Relaxed structures from a DFT study of SiH3 adsorbed on Si(100)-(2×1), with one OH and one H on each dimer, and every OH on the same side of the row

They can include metastable forms and reference structures, such as a clean host or a free molecule. Learned potentials proposed many of the starting structures, and made any amorphous part.

A slab (H27O4Si57, net moment 1 μB), relaxed in r2SCAN+rVV10 with the first 32 atoms held:
88
Lattice="10.8715 0 0 0 10.8715 0 0 0 28" pbc="T T F"
H 0.806 0.806 5.006
H 6.239 0.804 5
H 1.912 1.912 5.006
H 7.35 1.914 5
H 3.524 3.524 5.006
H 8.957 3.522 5
H 4.63 4.63 5.006
H 10.068 4.632 5
H 0.804 6.239 5
H 6.242 6.242 5.006
H 7.348 7.348 5.006
H 1.914 7.35 5
H 3.522 8.957 5
H 8.959 8.959 5.006
H 4.632 10.068 5
H 10.066 10.066 5.006
Si 0 0 5.928
Si 5.436 0 5.928
Si 2.718 2.718 5.928
Si 8.154 2.718 5.928
Si 0 5.436 5.928
Si 5.436 5.436 5.928
Si 2.718 8.154 5.928
Si 8.154 8.154 5.928
Si 4.077 1.359 7.287
Si 9.513 1.359 7.287
Si 1.359 4.077 7.287
Si 6.795 4.077 7.287
Si 4.077 6.795 7.287
Si 9.513 6.795 7.287
Si 1.359 9.513 7.287
Si 6.795 9.513 7.287
Si 8.147 0.016 8.645
Si 5.446 2.7 8.64
Si 10.846 2.743 8.646
Si 2.703 5.443 8.643
Si 8.175 5.415 8.643
Si 0.017 8.146 8.641
Si 5.412 8.178 8.645
Si 2.74 10.849 8.646
Si 1.354 1.36 9.924
Si 6.793 6.795 9.922
Si 6.793 1.358 10.044
Si 4.063 4.056 9.952
Si 1.363 6.798 10.042
Si 9.534 9.53 9.957
Si 9.509 4.079 10.082
Si 4.077 9.514 10.084
Si 5.44 5.425 11.244
Si 8.163 8.148 11.242
Si 0.036 0.022 11.296
Si 2.702 2.676 11.284
Si 0.007 5.464 11.446
Si 5.459 0.011 11.456
Si 8.125 2.712 11.452
Si 2.711 8.131 11.454
Si 9.531 1.291 12.724
Si 4.039 1.409 12.743
Si 1.429 4.048 12.703
Si 6.723 4.138 12.728
Si 4.149 6.722 12.719
Si 9.453 6.864 12.724
Si 6.86 9.432 12.717
Si 1.314 9.549 12.74
Si 7.666 5.926 13.929
Si 5.948 7.629 13.945
Si 10.371 8.654 13.949
Si 0.168 2.552 13.972
Si 4.932 3.225 13.955
Si 3.214 4.942 13.953
Si 8.636 10.352 13.956
Si 2.809 10.781 14.072
H 3.832 9.762 14.482
O 10.257 3.237 15.268
H 8.022 5.571 15.336
H 5.303 2.868 15.359
H 10.725 8.28 15.353
O 2.669 5.35 15.473
O 5.474 7.963 15.506
O 8.085 10.71 15.486
H 10.75 3.917 15.74
H 8.619 0.449 16.003
H 3.23 5.952 15.972
H 5.98 8.641 15.964
Si 1.946 0.737 16.09
H 0.488 0.467 16.231
H 2.183 2.195 16.273
H 2.628 0.031 17.216

A slab (H27O4Si57, net moment 1 μB), relaxed in r2SCAN+rVV10 with the first 32 atoms held:
88
Lattice="10.8715 0 0 0 10.8715 0 0 0 28" pbc="T T F"
H 0.806 0.806 5.006
H 6.239 0.804 5
H 1.912 1.912 5.006
H 7.35 1.914 5
H 3.524 3.524 5.006
H 8.957 3.522 5
H 4.63 4.63 5.006
H 10.068 4.632 5
H 0.804 6.239 5
H 6.242 6.242 5.006
H 7.348 7.348 5.006
H 1.914 7.35 5
H 3.522 8.957 5
H 8.959 8.959 5.006
H 4.632 10.068 5
H 10.066 10.066 5.006
Si 0 0 5.928
Si 5.436 0 5.928
Si 2.718 2.718 5.928
Si 8.154 2.718 5.928
Si 0 5.436 5.928
Si 5.436 5.436 5.928
Si 2.718 8.154 5.928
Si 8.154 8.154 5.928
Si 4.077 1.359 7.287
Si 9.513 1.359 7.287
Si 1.359 4.077 7.287
Si 6.795 4.077 7.287
Si 4.077 6.795 7.287
Si 9.513 6.795 7.287
Si 1.359 9.513 7.287
Si 6.795 9.513 7.287
Si 8.147 0.017 8.644
Si 5.446 2.7 8.64
Si 10.847 2.743 8.646
Si 2.703 5.442 8.643
Si 8.175 5.414 8.643
Si 0.017 8.146 8.641
Si 5.412 8.178 8.645
Si 2.739 10.85 8.646
Si 1.355 1.36 9.925
Si 6.793 6.794 9.921
Si 6.793 1.357 10.045
Si 4.062 4.055 9.952
Si 1.363 6.798 10.041
Si 9.533 9.53 9.957
Si 9.509 4.078 10.082
Si 4.077 9.515 10.083
Si 5.44 5.424 11.243
Si 8.162 8.148 11.242
Si 0.035 0.023 11.296
Si 2.702 2.676 11.286
Si 0.007 5.465 11.445
Si 5.458 0.011 11.458
Si 8.125 2.712 11.452
Si 2.711 8.132 11.452
Si 9.53 1.291 12.724
Si 4.04 1.409 12.746
Si 1.429 4.051 12.704
Si 6.723 4.137 12.729
Si 4.15 6.723 12.716
Si 9.453 6.864 12.723
Si 6.859 9.433 12.719
Si 1.315 9.55 12.739
Si 7.666 5.926 13.929
Si 5.948 7.628 13.944
Si 10.372 8.653 13.948
Si 0.161 2.56 13.971
Si 4.931 3.228 13.957
Si 3.215 4.946 13.954
Si 8.636 10.351 13.957
Si 2.808 10.782 14.074
H 3.827 9.761 14.488
O 10.242 3.246 15.262
H 8.023 5.574 15.336
H 5.3 2.87 15.361
H 10.726 8.278 15.352
O 2.675 5.362 15.472
O 5.47 7.957 15.506
O 8.084 10.708 15.487
H 10.727 3.93 15.736
H 8.618 0.446 16.006
H 3.232 5.978 15.96
H 5.983 8.626 15.97
Si 1.928 0.731 16.087
H 0.469 0.457 16.214
H 2.162 2.188 16.278
H 2.6 0.021 17.215

A slab (H27O4Si57, net moment 1 μB), relaxed in r2SCAN+rVV10 with the first 32 atoms held:
88
Lattice="10.8715 0 0 0 10.8715 0 0 0 28" pbc="T T F"
H 0.806 0.806 5.006
H 6.239 0.804 5
H 1.912 1.912 5.006
H 7.35 1.914 5
H 3.524 3.524 5.006
H 8.957 3.522 5
H 4.63 4.63 5.006
H 10.068 4.632 5
H 0.804 6.239 5
H 6.242 6.242 5.006
H 7.348 7.348 5.006
H 1.914 7.35 5
H 3.522 8.957 5
H 8.959 8.959 5.006
H 4.632 10.068 5
H 10.066 10.066 5.006
Si 0 0 5.928
Si 5.436 0 5.928
Si 2.718 2.718 5.928
Si 8.154 2.718 5.928
Si 0 5.436 5.928
Si 5.436 5.436 5.928
Si 2.718 8.154 5.928
Si 8.154 8.154 5.928
Si 4.077 1.359 7.287
Si 9.513 1.359 7.287
Si 1.359 4.077 7.287
Si 6.795 4.077 7.287
Si 4.077 6.795 7.287
Si 9.513 6.795 7.287
Si 1.359 9.513 7.287
Si 6.795 9.513 7.287
Si 8.131 0.025 8.645
Si 5.451 2.704 8.645
Si 10.851 2.739 8.645
Si 8.18 5.411 8.64
Si 2.695 5.46 8.647
Si 0.025 8.132 8.642
Si 5.413 8.175 8.643
Si 2.738 10.848 8.643
Si 1.355 1.353 9.925
Si 4.072 4.083 9.934
Si 6.798 6.791 9.913
Si 9.519 9.516 9.917
Si 6.792 1.368 10.075
Si 9.518 4.08 10.08
Si 1.36 6.798 10.084
Si 4.069 9.506 10.078
Si 2.718 2.708 11.246
Si 5.444 5.439 11.247
Si 8.173 8.137 11.222
Si 0.012 10.854 11.251
Si 5.427 0.002 11.459
Si 8.157 2.723 11.474
Si 0.004 5.439 11.484
Si 2.714 8.152 11.493
Si 9.576 1.282 12.715
Si 4.003 1.415 12.728
Si 1.42 3.997 12.732
Si 6.736 4.153 12.729
Si 4.146 6.726 12.736
Si 9.447 6.867 12.735
Si 6.867 9.438 12.671
Si 1.294 9.577 12.757
Si 0.483 2.202 13.949
Si 4.954 3.198 13.935
Si 3.26 4.887 13.881
Si 7.653 5.948 13.949
Si 5.95 7.669 13.92
Si 10.351 8.673 13.944
Si 8.625 10.363 13.922
Si 2.213 0.505 13.957
H 5.321 2.83 15.334
H 2.584 0.162 15.362
H 8.014 5.592 15.355
O 5.46 8.169 15.45
H 10.658 8.333 15.364
O 8.041 10.715 15.445
O 10.795 2.566 15.476
O 2.702 7.969 15.561
H 3.662 8.118 15.627
H 6.007 8.854 15.851
H 8.584 0.428 15.983
H 0.47 3.156 16.004
H 1.054 6.068 15.994
Si 2.023 6.971 16.672
H 3.053 6.143 17.354
H 1.278 7.747 17.697

A slab (H27O4Si57, net moment 1 μB), relaxed in r2SCAN+rVV10 with the first 32 atoms held:
88
Lattice="10.8715 0 0 0 10.8715 0 0 0 28" pbc="T T F"
H 0.806 0.806 5.006
H 6.239 0.804 5
H 1.912 1.912 5.006
H 7.35 1.914 5
H 3.524 3.524 5.006
H 8.957 3.522 5
H 4.63 4.63 5.006
H 10.068 4.632 5
H 0.804 6.239 5
H 6.242 6.242 5.006
H 7.348 7.348 5.006
H 1.914 7.35 5
H 3.522 8.957 5
H 8.959 8.959 5.006
H 4.632 10.068 5
H 10.066 10.066 5.006
Si 0 0 5.928
Si 5.436 0 5.928
Si 2.718 2.718 5.928
Si 8.154 2.718 5.928
Si 0 5.436 5.928
Si 5.436 5.436 5.928
Si 2.718 8.154 5.928
Si 8.154 8.154 5.928
Si 4.077 1.359 7.287
Si 9.513 1.359 7.287
Si 1.359 4.077 7.287
Si 6.795 4.077 7.287
Si 4.077 6.795 7.287
Si 9.513 6.795 7.287
Si 1.359 9.513 7.287
Si 6.795 9.513 7.287
Si 8.13 0.026 8.643
Si 5.452 2.706 8.648
Si 10.85 2.739 8.645
Si 8.178 5.41 8.64
Si 2.696 5.459 8.646
Si 0.026 8.132 8.642
Si 5.414 8.175 8.643
Si 2.738 10.847 8.643
Si 1.355 1.353 9.923
Si 4.072 4.086 9.938
Si 6.796 6.789 9.914
Si 9.518 9.516 9.914
Si 6.793 1.368 10.076
Si 9.514 4.076 10.08
Si 1.362 6.795 10.082
Si 4.073 9.509 10.078
Si 2.72 2.706 11.246
Si 8.175 8.135 11.217
Si 0.002 10.863 11.248
Si 5.442 5.443 11.257
Si 5.43 0.005 11.462
Si 8.154 2.721 11.481
Si 0.004 5.434 11.477
Si 2.719 8.151 11.488
Si 9.574 1.283 12.73
Si 4.01 1.422 12.732
Si 1.418 3.995 12.724
Si 6.73 4.15 12.737
Si 9.448 6.861 12.726
Si 6.873 9.436 12.666
Si 1.29 9.579 12.737
Si 4.149 6.734 12.752
Si 2.216 0.501 13.945
Si 3.244 4.894 13.884
Si 7.658 5.944 13.946
Si 5.966 7.673 13.929
Si 10.361 8.66 13.939
Si 8.63 10.35 13.927
Si 0.489 2.202 13.955
Si 4.942 3.211 13.95
H 2.581 0.135 15.348
H 5.304 2.842 15.348
H 10.703 8.303 15.349
H 8.022 5.595 15.352
O 8.028 10.677 15.449
O 10.822 2.566 15.488
O 5.556 8.176 15.479
H 6.113 8.876 15.841
H 8.559 0.384 16.006
H 0.54 3.089 16.04
H 1.989 6.983 16.133
H 4.795 6.867 16.45
O 4.341 6.06 16.752
H 2.203 4.797 17.147
Si 2.752 6.178 17.126
H 2.542 6.784 18.467
